Relaxed surfaces of CuAg5 (C2/m)

Miller indices refer to the conventional cell with roughly a = 9.0 Å, b = 4.0 Å, c = 5.7 Å, beta = 108.4°. A slab's termination, or an adsorbate's site, needn't be the most stable one. Unless it was free, the lattice is the bulk crystal's, which may come from another functional.

A (11-2) slab (20 Ag and 4 Cu atoms), relaxed in r2SCAN:
24
Lattice="4.9457 0 0 0.0143 8.5292 0 0 0 21.4423" pbc="T T F"
Ag 2.482 1.393 7.238
Ag 4.954 5.736 7.212
Ag 2.492 7.14 7.218
Ag 4.919 2.782 7.25
Ag 2.486 4.233 7.256
Cu 0.036 8.512 7.416
Ag 3.335 0.03 9.547
Ag 0.858 1.436 9.552
Cu 3.322 2.83 9.554
Ag 0.831 4.236 9.567
Ag 3.282 5.626 9.591
Ag 0.855 7.078 9.579
Ag 4.155 1.423 11.863
Ag 1.728 2.875 11.851
Ag 4.179 4.265 11.876
Cu 1.687 5.671 11.889
Ag 4.151 7.064 11.89
Ag 1.675 8.471 11.895
Cu 0.042 8.518 14.026
Ag 2.517 1.36 14.225
Ag 0.055 2.765 14.23
Ag 2.524 4.268 14.187
Ag 0.091 5.719 14.192
Ag 2.527 7.107 14.205

A (11-2) slab with H added as an adsorbate (40 Ag, 8 Cu and 1 H atoms), relaxed in r2SCAN with the first 24 atoms held:
49
Lattice="-4.9314 8.5292 0 -4.96 -8.5292 0 0 0 21.4423" pbc="T T F"
Ag -4.987 -5.747 6
Ag -4.951 -2.794 5.962
Ag -7.414 -1.389 5.968
Ag -2.468 -1.389 5.968
Ag -7.409 1.393 5.988
Ag -2.463 1.393 5.988
Ag -4.973 2.782 6
Ag -7.406 4.233 6.006
Ag -2.46 4.233 6.006
Ag -4.937 5.736 5.962
Cu -9.87 -0.017 6.166
Cu -4.924 -0.017 6.166
Cu -6.583 -5.699 8.304
Ag -4.129 -4.293 8.317
Ag -6.624 -2.903 8.341
Ag -9.051 -1.452 8.329
Ag -4.105 -1.452 8.329
Ag -6.557 0.03 8.297
Ag -1.611 0.03 8.297
Ag -9.033 1.436 8.302
Ag -4.087 1.436 8.302
Cu -6.569 2.83 8.304
Ag -4.115 4.236 8.317
Ag -6.61 5.626 8.341
Ag -5.762 -7.092 10.577
Ag -5.732 -4.265 10.629
Cu -8.226 -2.853 10.623
Cu -3.276 -2.849 10.623
Ag -5.76 -1.46 10.625
Ag -3.285 -0.045 10.643
Ag -5.747 1.429 10.596
Ag -8.18 2.875 10.605
Ag -3.221 2.874 10.607
Ag -5.722 4.271 10.609
Ag -5.743 7.082 10.645
Ag -8.252 -0.051 10.655
Cu -9.881 0.005 12.824
Cu -4.917 -0.012 12.762
Ag -7.4 -4.241 12.93
Ag -4.89 -2.819 12.934
Ag -7.382 -1.411 12.941
Ag -2.466 -1.444 12.94
Ag -7.37 4.265 12.928
Ag -4.869 5.727 12.928
Ag -4.902 -5.744 13.007
Ag -7.343 1.369 12.968
Ag -2.454 1.354 13.008
Ag -4.885 2.778 12.968
H -0.655 1.125 13.829

A (11-2) slab with H added as an adsorbate (40 Ag, 8 Cu and 1 H atoms), relaxed in r2SCAN with the first 24 atoms held:
49
Lattice="-4.9314 8.5292 0 -4.96 -8.5292 0 0 0 21.4423" pbc="T T F"
Ag -4.987 -5.747 6
Ag -4.951 -2.794 5.962
Ag -7.414 -1.389 5.968
Ag -2.468 -1.389 5.968
Ag -7.409 1.393 5.988
Ag -2.463 1.393 5.988
Ag -4.973 2.782 6
Ag -7.406 4.233 6.006
Ag -2.46 4.233 6.006
Ag -4.937 5.736 5.962
Cu -9.87 -0.017 6.166
Cu -4.924 -0.017 6.166
Cu -6.583 -5.699 8.304
Ag -4.129 -4.293 8.317
Ag -6.624 -2.903 8.341
Ag -9.051 -1.452 8.329
Ag -4.105 -1.452 8.329
Ag -6.557 0.03 8.297
Ag -1.611 0.03 8.297
Ag -9.033 1.436 8.302
Ag -4.087 1.436 8.302
Cu -6.569 2.83 8.304
Ag -4.115 4.236 8.317
Ag -6.61 5.626 8.341
Ag -5.756 -7.098 10.594
Ag -5.721 -4.271 10.633
Cu -8.223 -2.85 10.631
Cu -3.272 -2.851 10.625
Ag -5.75 -1.463 10.627
Ag -8.227 -0.054 10.626
Ag -3.285 -0.057 10.632
Ag -5.752 1.427 10.62
Ag -8.165 2.879 10.589
Ag -3.221 2.884 10.59
Ag -5.713 4.275 10.612
Ag -5.727 7.09 10.657
Cu -9.857 0.001 12.823
Cu -4.923 -0.013 12.767
Ag -7.391 -4.264 12.933
Ag -4.863 -2.81 12.935
Ag -7.361 -1.44 12.924
Ag -2.438 -1.405 12.948
Ag -2.464 1.373 12.949
Ag -7.361 4.291 12.914
Ag -4.852 5.726 12.937
Ag -4.918 -5.731 13.009
Ag -7.348 1.358 13.012
Ag -4.904 2.785 12.976
H -9.155 1.127 13.798

A (11-2) slab with CO added as an adsorbate (40 Ag, 1 C, 8 Cu and 1 O atoms), relaxed in r2SCAN with the first 24 atoms held:
50
Lattice="-4.9314 8.5292 0 -4.96 -8.5292 0 0 0 21.4423" pbc="T T F"
Ag -4.987 -5.747 6
Ag -4.951 -2.794 5.962
Ag -7.414 -1.389 5.968
Ag -2.468 -1.389 5.968
Ag -7.409 1.393 5.988
Ag -2.463 1.393 5.988
Ag -4.973 2.782 6
Ag -7.406 4.233 6.006
Ag -2.46 4.233 6.006
Ag -4.937 5.736 5.962
Cu -9.87 -0.017 6.166
Cu -4.924 -0.017 6.166
Cu -6.583 -5.699 8.304
Ag -4.129 -4.293 8.317
Ag -6.624 -2.903 8.341
Ag -9.051 -1.452 8.329
Ag -4.105 -1.452 8.329
Ag -6.557 0.03 8.297
Ag -1.611 0.03 8.297
Ag -9.033 1.436 8.302
Ag -4.087 1.436 8.302
Cu -6.569 2.83 8.304
Ag -4.115 4.236 8.317
Ag -6.61 5.626 8.341
Ag -5.751 -7.109 10.6
Ag -5.738 -4.268 10.61
Cu -8.221 -2.866 10.623
Cu -3.278 -2.855 10.632
Ag -8.229 -0.06 10.634
Ag -5.732 1.402 10.639
Ag -8.165 2.876 10.589
Ag -3.224 2.868 10.597
Ag -5.721 4.26 10.611
Ag -5.74 7.064 10.627
Ag -5.749 -1.459 10.659
Ag -3.304 -0.063 10.669
Cu -9.869 -0.017 12.767
Ag -7.382 -4.263 12.934
Ag -4.866 -2.855 12.929
Ag -7.42 -1.438 12.936
Ag -2.408 -1.444 12.945
Cu -4.921 -0.02 12.88
Ag -7.366 4.256 12.937
Ag -4.866 5.705 12.938
Ag -4.911 -5.76 12.978
Ag -7.415 1.366 12.961
Ag -2.404 1.369 12.963
Ag -4.887 2.796 12.969
C -4.958 -0.058 14.718
O -4.97 -0.065 15.86
